Relaxed structures from a DFT study of SiH3(NEt2) adsorbed on hydroxylated monoclinic ZrO2(-111), with 4.5 bridging OH per nm²

They can include metastable forms and reference structures, such as a clean host or a free molecule. Learned potentials proposed many of the starting structures, and made any amorphous part.

A slab (C4H25NO78SiZr36), relaxed in r2SCAN+rVV10 with the first 45 atoms held:
145
Lattice="11.9703 0 0 -4.9808 11.1149 0 0 0 31" pbc="T T F"
H 0.136 2.003 5.001
H 6.455 5.707 5.001
H 0.808 9.414 5
H 7.439 2.711 5.131
H 1.79 6.416 5.131
H -3.862 10.115 5.135
O -0.314 2.757 5.399
O 6.005 6.461 5.4
O 0.357 10.167 5.4
O 7.946 3.331 5.665
O 2.297 7.037 5.664
O -3.355 10.739 5.665
O 10.665 0.424 6.316
O 5.014 4.129 6.315
O -0.636 7.834 6.316
O 4.149 0.677 6.63
O 8.146 0.699 6.563
Zr 9.684 2.355 6.648
O -1.501 4.382 6.631
O 2.496 4.404 6.561
Zr 4.033 6.059 6.648
O -3.155 8.109 6.562
O 4.819 8.087 6.63
Zr -1.617 9.764 6.647
Zr 3.741 2.632 7.046
Zr -1.91 6.337 7.046
Zr 4.411 10.042 7.046
Zr 6.226 0.108 7.101
Zr 0.575 3.813 7.1
Zr 6.894 7.518 7.101
O 1.75 2.014 7.175
O 8.07 5.719 7.178
O 2.42 9.424 7.178
Zr 0.501 0.4 7.405
Zr 6.821 4.106 7.405
Zr 1.17 7.811 7.405
O 5.89 2.14 7.743
O 0.24 5.845 7.743
O 6.559 9.55 7.743
O -0.659 2.231 8.026
O 5.661 5.936 8.027
O 0.011 9.641 8.027
O 8.57 3.07 8.241
O 2.919 6.775 8.241
O -2.731 10.48 8.24
O 3.802 3.021 8.975
O -1.861 6.712 8.991
O 4.473 10.426 8.994
O 6.691 0.19 9.316
O 1.022 3.904 9.307
O 7.354 7.601 9.332
O 0.239 0.313 9.546
O 6.568 4.022 9.548
O 0.909 7.729 9.543
Zr 5.566 2.024 9.834
Zr -0.096 5.741 9.842
Zr 6.215 9.452 9.882
O 4.244 0.464 10.004
O -1.408 4.17 10.042
O 4.912 7.874 10.014
Zr -0.279 2.336 10.157
Zr 6.042 6.045 10.172
Zr 0.39 9.754 10.162
Zr -2.68 10.957 10.249
Zr 8.618 3.553 10.287
Zr 2.967 7.265 10.254
O 9.746 1.738 10.441
O 4.093 5.436 10.416
O -1.562 9.13 10.409
Zr 8.458 0.149 10.598
Zr 2.773 3.874 10.555
Zr -2.883 7.567 10.593
O 1.787 1.877 10.847
O 8.097 5.567 10.912
O 2.451 9.287 10.886
O 7.295 1.988 11.1
O 1.643 5.704 11.095
O -3.997 9.404 11.126
O 4.532 2.891 11.41
O -1.117 6.589 11.449
O 5.229 10.306 11.485
O -0.215 2.811 12.191
O 6.098 6.553 12.197
O 0.439 10.244 12.179
O 3.33 7.34 12.383
O -2.326 11.063 12.386
O 8.966 3.655 12.494
O 2.455 3.767 12.649
O 8.152 0.066 12.693
O -3.216 7.452 12.703
Zr 1.547 1.765 12.983
Zr 2.172 9.195 13.01
Zr 7.837 5.479 13.057
O 0.245 0.188 13.312
Zr 7.647 2.041 13.311
Zr 4.549 3.266 13.345
O 6.542 3.888 13.283
Zr 2.139 5.805 13.308
O 0.93 7.606 13.266
Zr -3.561 9.495 13.334
Zr -1.072 6.995 13.381
Zr 5.255 10.668 13.532
O 5.737 1.481 13.748
Zr -1.205 3.672 13.772
O 0.194 5.246 13.823
O 4.171 5.223 13.82
Zr 4.966 7.252 13.772
O -1.472 8.935 13.779
O 6.479 8.905 13.835
Zr -0.702 10.954 13.779
O 9.787 1.675 14.004
O 3.296 1.768 14.116
O 3.966 9.135 14.065
O -2.323 5.466 14.152
O 0.577 2.663 14.633
O 1.062 10.028 14.742
O 6.677 6.288 14.769
O 2.977 6.844 15.034
O -2.631 10.546 15.025
H 7.885 0.861 15.083
H 8.096 2.923 15.057
H 1.604 10.725 15.149
H 1.9 0.186 15.419
H 0.971 3.027 15.428
H 6.45 5.567 15.365
H 2.518 7.602 15.414
Si 9.12 1.712 15.668
H -0.051 1.022 15.886
O 10.273 3.089 15.906
N 10.051 0.123 15.987
H 5.496 8.597 16.216
H 3.362 10.085 16.291
C 11.414 0.312 16.54
H 9.881 3.743 16.492
H 6.974 10.477 16.467
C 4.29 10.297 16.823
H 8.484 1.884 17.024
C 5.003 8.983 17.112
H 4.286 8.238 17.462
H 4.006 10.774 17.77
H 5.775 9.085 17.876
C 11.477 0.821 17.977
H 10.954 1.771 18.084
H 0.55 0.974 18.262
H 11.046 0.114 18.687

A slab (C4H25NO78SiZr36), relaxed in r2SCAN+rVV10 with the first 45 atoms held:
145
Lattice="11.9703 0 0 -4.9808 11.1149 0 0 0 31" pbc="T T F"
H 0.136 2.003 5.001
H 6.455 5.707 5.001
H 0.808 9.414 5
H 7.439 2.711 5.131
H 1.79 6.416 5.131
H -3.862 10.115 5.135
O -0.314 2.757 5.399
O 6.005 6.461 5.4
O 0.357 10.167 5.4
O 7.946 3.331 5.665
O 2.297 7.037 5.664
O -3.355 10.739 5.665
O 10.665 0.424 6.316
O 5.014 4.129 6.315
O -0.636 7.834 6.316
O 4.149 0.677 6.63
O 8.146 0.699 6.563
Zr 9.684 2.355 6.648
O -1.501 4.382 6.631
O 2.496 4.404 6.561
Zr 4.033 6.059 6.648
O -3.155 8.109 6.562
O 4.819 8.087 6.63
Zr -1.617 9.764 6.647
Zr 3.741 2.632 7.046
Zr -1.91 6.337 7.046
Zr 4.411 10.042 7.046
Zr 6.226 0.108 7.101
Zr 0.575 3.813 7.1
Zr 6.894 7.518 7.101
O 1.75 2.014 7.175
O 8.07 5.719 7.178
O 2.42 9.424 7.178
Zr 0.501 0.4 7.405
Zr 6.821 4.106 7.405
Zr 1.17 7.811 7.405
O 5.89 2.14 7.743
O 0.24 5.845 7.743
O 6.559 9.55 7.743
O -0.659 2.231 8.026
O 5.661 5.936 8.027
O 0.011 9.641 8.027
O 8.57 3.07 8.241
O 2.919 6.775 8.241
O -2.731 10.48 8.24
O 3.804 3.022 8.975
O -1.86 6.714 8.991
O 4.475 10.426 8.995
O 6.692 0.191 9.316
O 1.023 3.904 9.306
O 7.354 7.602 9.333
O 0.24 0.314 9.545
O 6.568 4.021 9.549
O 0.909 7.729 9.543
Zr 5.566 2.025 9.836
Zr -0.096 5.741 9.841
Zr 6.216 9.453 9.882
O 4.245 0.464 9.999
O -1.408 4.17 10.037
O 4.914 7.873 10.014
Zr -0.277 2.337 10.157
Zr 6.041 6.043 10.174
Zr 0.391 9.755 10.162
Zr -2.679 10.96 10.248
Zr 8.62 3.553 10.286
Zr 2.969 7.266 10.254
O 9.749 1.736 10.442
O 4.093 5.436 10.416
O -1.561 9.131 10.413
Zr 8.46 0.148 10.599
Zr 2.775 3.873 10.555
Zr -2.883 7.567 10.592
O 1.788 1.878 10.845
O 8.099 5.567 10.911
O 2.452 9.289 10.884
O 7.3 1.986 11.097
O 1.643 5.706 11.093
O -3.996 9.407 11.125
O 4.526 2.883 11.414
O -1.119 6.587 11.447
O 5.232 10.3 11.49
O -0.211 2.818 12.189
O 6.091 6.545 12.202
O 0.443 10.25 12.179
O 3.327 7.347 12.38
O -2.317 11.071 12.383
O 8.98 3.655 12.494
O 2.454 3.77 12.65
O 8.156 0.064 12.694
O -3.216 7.458 12.702
Zr 1.553 1.773 12.981
Zr 2.178 9.195 13.009
Zr 7.833 5.47 13.056
O 6.543 3.886 13.229
O 0.248 0.195 13.296
Zr 7.649 2.04 13.306
Zr 4.554 3.275 13.349
Zr 2.136 5.81 13.3
O 0.927 7.611 13.26
Zr -3.553 9.505 13.322
Zr -1.074 7 13.377
Zr 5.265 10.672 13.537
O 5.741 1.487 13.753
Zr -1.206 3.676 13.771
O 4.17 5.236 13.795
O 0.188 5.252 13.819
Zr 4.965 7.242 13.783
O -1.472 8.94 13.783
Zr -0.697 10.962 13.778
O 6.501 8.919 13.885
O 9.794 1.673 14.002
O 3.3 1.773 14.116
O 3.98 9.128 14.063
O -2.332 5.48 14.164
O 0.577 2.667 14.632
O 1.068 10.03 14.741
O 6.688 6.272 14.764
H 8.098 2.925 15.043
O 2.971 6.845 15.028
O -2.634 10.551 15.023
H 7.887 0.863 15.078
H 1.608 10.728 15.147
H 1.898 0.194 15.415
H 0.977 3.04 15.419
H 7.197 6.826 15.364
H 2.511 7.601 15.411
Si 9.119 1.719 15.664
H -0.051 1.038 15.882
O 10.269 3.099 15.901
N 10.057 0.13 15.989
H 5.48 8.606 16.214
H 3.369 10.094 16.299
C 11.419 0.329 16.54
H 9.861 3.756 16.475
H 6.987 10.497 16.47
C 4.298 10.309 16.83
H 8.483 1.89 17.018
C 5.009 8.995 17.121
H 4.296 8.255 17.486
H 4.015 10.788 17.776
H 5.795 9.102 17.871
C 11.484 0.845 17.974
H 10.958 1.794 18.078
H 0.558 1.006 18.254
H 11.059 0.141 18.691

A slab (C4H25NO78SiZr36), relaxed in r2SCAN+rVV10 with the first 45 atoms held:
145
Lattice="11.9703 0 0 -4.9808 11.1149 0 0 0 31" pbc="T T F"
H 0.136 2.003 5.001
H 6.455 5.707 5.001
H 0.808 9.414 5
H 7.439 2.711 5.131
H 1.79 6.416 5.131
H -3.862 10.115 5.135
O -0.314 2.757 5.399
O 6.005 6.461 5.4
O 0.357 10.167 5.4
O 7.946 3.331 5.665
O 2.297 7.037 5.664
O -3.355 10.739 5.665
O 10.665 0.424 6.316
O 5.014 4.129 6.315
O -0.636 7.834 6.316
O 4.149 0.677 6.63
O 8.146 0.699 6.563
Zr 9.684 2.355 6.648
O -1.501 4.382 6.631
O 2.496 4.404 6.561
Zr 4.033 6.059 6.648
O -3.155 8.109 6.562
O 4.819 8.087 6.63
Zr -1.617 9.764 6.647
Zr 3.741 2.632 7.046
Zr -1.91 6.337 7.046
Zr 4.411 10.042 7.046
Zr 6.226 0.108 7.101
Zr 0.575 3.813 7.1
Zr 6.894 7.518 7.101
O 1.75 2.014 7.175
O 8.07 5.719 7.178
O 2.42 9.424 7.178
Zr 0.501 0.4 7.405
Zr 6.821 4.106 7.405
Zr 1.17 7.811 7.405
O 5.89 2.14 7.743
O 0.24 5.845 7.743
O 6.559 9.55 7.743
O -0.659 2.231 8.026
O 5.661 5.936 8.027
O 0.011 9.641 8.027
O 8.57 3.07 8.241
O 2.919 6.775 8.241
O -2.731 10.48 8.24
O 3.799 3.023 8.977
O -1.86 6.71 8.991
O 4.477 10.423 8.991
O 6.685 0.19 9.309
O 1.024 3.905 9.311
O 7.356 7.599 9.326
O 0.238 0.311 9.544
O 6.567 4.024 9.548
O 0.909 7.728 9.543
Zr 5.558 2.031 9.837
Zr -0.094 5.74 9.843
Zr 6.233 9.438 9.855
O 4.244 0.463 10.008
O -1.407 4.168 10.041
O 4.918 7.877 10.017
Zr -0.276 2.337 10.163
Zr 6.039 6.04 10.181
Zr 0.386 9.75 10.166
Zr 8.62 3.552 10.289
Zr 2.969 7.268 10.257
Zr -2.681 10.964 10.254
O 9.748 1.728 10.444
O 4.091 5.439 10.417
O -1.564 9.132 10.414
Zr 8.432 0.156 10.571
Zr 2.771 3.872 10.566
Zr -2.881 7.565 10.594
O 1.786 1.876 10.854
O 8.1 5.564 10.915
O 2.451 9.291 10.88
O 7.294 1.986 11.086
O 1.649 5.71 11.101
O -4.001 9.403 11.118
O 4.524 2.893 11.414
O -1.115 6.598 11.442
O 5.234 10.3 11.467
O -0.205 2.816 12.191
O 6.091 6.542 12.205
O 0.443 10.235 12.182
O 3.334 7.369 12.39
O -2.324 11.067 12.391
O 8.986 3.638 12.49
O 8.156 0.064 12.665
O 2.449 3.764 12.661
O -3.215 7.459 12.7
Zr 1.548 1.772 13.011
Zr 2.18 9.198 13.021
Zr 7.83 5.464 13.062
O 6.543 3.882 13.235
O 0.247 0.183 13.288
Zr 7.66 2.033 13.313
Zr 2.138 5.81 13.315
O 0.934 7.609 13.281
Zr -3.549 9.498 13.327
Zr 4.552 3.273 13.354
Zr -1.073 6.993 13.377
Zr 5.264 10.674 13.415
O 5.737 1.479 13.725
Zr -1.211 3.663 13.775
O 0.179 5.24 13.776
O 4.17 5.24 13.783
Zr 4.967 7.259 13.79
O -1.471 8.938 13.789
Zr -0.691 10.96 13.783
O 6.485 8.924 13.856
O 9.785 1.615 14.048
O 3.309 1.76 14.119
O 3.99 9.179 14.098
O -2.337 5.483 14.157
O 0.55 2.652 14.648
O 1.079 10.036 14.739
O 6.685 6.277 14.763
H 8.155 3.02 14.954
O 3.009 6.867 15.025
O -2.652 10.544 15.031
H 7.832 0.954 15.109
H 1.636 10.716 15.154
H 1.892 0.183 15.441
H 7.192 6.782 15.405
H 2.563 7.62 15.43
H 0.427 2.402 15.566
Si 9.051 1.85 15.736
O 10.284 3.161 15.9
H 9.858 0.663 16.241
H 6.444 2.72 16.189
H 9.871 3.836 16.453
H 6.226 0.354 17.134
N 8.182 2.295 17.215
C 6.741 2.468 17.212
H 4.866 1.424 17.516
C 5.934 1.256 17.678
H 6.457 3.336 17.822
H 9.844 1.807 18.346
C 8.77 1.944 18.499
H 6.077 1.057 18.742
H 8.398 0.973 18.867
H 8.924 3.971 19.248
C 8.553 2.997 19.578
H 7.497 3.11 19.828
H 9.079 2.719 20.494

The free adsorbate (C4H13NSi), relaxed in r2SCAN+rVV10:
19
C4H13NSi
Si -1.287 1.426 -1.174
H -1.865 2.393 -0.189
H -2.435 0.76 -1.84
H -0.49 2.214 -2.146
C -0.145 -2.218 0.018
C -0.868 -0.894 0.224
N -0.268 0.213 -0.514
C 1.127 0.512 -0.206
C 1.388 0.917 1.241
H -0.696 -3.024 0.506
H 0.858 -2.204 0.445
H -0.061 -2.449 -1.045
H -1.901 -0.997 -0.122
H -0.927 -0.677 1.301
H 1.446 1.317 -0.873
H 1.749 -0.354 -0.46
H 1.15 0.109 1.934
H 2.44 1.171 1.381
H 0.787 1.786 1.518
